Relaxed structures from a DFT study of AlMe2(OiPr) adsorbed on bare cubic TaN(100), distorted

They can include metastable forms and reference structures, such as a clean host or a free molecule. Learned potentials proposed many of the starting structures, and made any amorphous part.

A slab (48 N and 48 Ta atoms), relaxed in vdW-DF2 with the first 32 atoms held:
96
Lattice="12.7711 0 0 0 12.7711 0 0 0 29.8468" pbc="T T F"
N 0 0 5.146
N 3.193 0 5.146
N 6.385 0 5.146
N 9.578 0 5.146
Ta 1.596 1.596 5.146
Ta 4.789 1.596 5.146
Ta 7.981 1.596 5.146
Ta 11.175 1.596 5.146
N 0 3.193 5.146
N 3.193 3.193 5.146
N 6.385 3.193 5.146
N 9.578 3.193 5.146
Ta 1.596 4.789 5.146
Ta 4.789 4.789 5.146
Ta 7.981 4.789 5.146
Ta 11.175 4.789 5.146
N 0 6.385 5.146
N 3.193 6.385 5.146
N 6.385 6.385 5.146
N 9.578 6.385 5.146
Ta 1.596 7.981 5.146
Ta 4.789 7.981 5.146
Ta 7.981 7.981 5.146
Ta 11.175 7.981 5.146
N 0 9.578 5.146
N 3.193 9.578 5.146
N 6.385 9.578 5.146
N 9.578 9.578 5.146
Ta 1.596 11.175 5.146
Ta 4.789 11.175 5.146
Ta 7.981 11.175 5.146
Ta 11.175 11.175 5.146
N 4.727 1.389 7.323
N 1.658 1.803 7.324
Ta 9.651 3.323 7.332
N 1.647 4.62 7.331
N 4.739 4.958 7.33
Ta 9.506 6.255 7.333
N 4.727 7.775 7.324
N 1.659 8.189 7.323
Ta 9.652 9.704 7.332
N 1.647 11.006 7.33
N 4.738 11.343 7.331
Ta 9.504 12.645 7.332
Ta 0.182 0.031 7.407
Ta 2.95 0.013 7.378
N 11.121 1.497 7.353
N 8.034 1.698 7.354
Ta 3.434 3.179 7.378
Ta 6.202 3.162 7.407
N 7.891 4.627 7.387
N 11.266 4.952 7.388
Ta 0.184 6.417 7.406
Ta 2.951 6.399 7.378
N 11.123 7.881 7.354
N 8.035 8.081 7.353
Ta 6.203 9.547 7.406
Ta 3.435 9.565 7.378
N 7.895 11.012 7.388
N 11.262 11.337 7.388
Ta 12.721 3.209 7.509
Ta 6.435 6.37 7.509
Ta 12.721 9.595 7.508
Ta 6.436 12.755 7.508
Ta 7.838 1.438 9.542
Ta 4.94 1.466 9.546
Ta 1.445 1.727 9.547
Ta 11.318 1.755 9.542
Ta 7.839 7.824 9.542
Ta 4.94 7.851 9.547
Ta 1.446 8.112 9.546
Ta 11.319 8.14 9.542
N 3.202 3.197 9.593
N 9.611 3.196 9.601
Ta 1.453 4.689 9.551
Ta 11.322 4.653 9.575
Ta 4.933 4.889 9.55
Ta 7.836 4.926 9.575
N 3.183 6.381 9.593
N 9.546 6.383 9.601
N 3.202 9.583 9.592
N 9.613 9.582 9.601
Ta 11.322 11.038 9.575
Ta 1.453 11.075 9.55
Ta 4.933 11.275 9.55
Ta 7.835 11.312 9.574
N 3.183 12.766 9.592
N 9.545 12.768 9.6
N 12.734 0.018 9.79
N 6.422 3.175 9.79
N 12.735 6.403 9.79
N 6.422 9.561 9.79
N 0.018 3.202 10.296
N 6.367 6.376 10.296
N 0.019 9.588 10.296
N 6.367 12.762 10.296
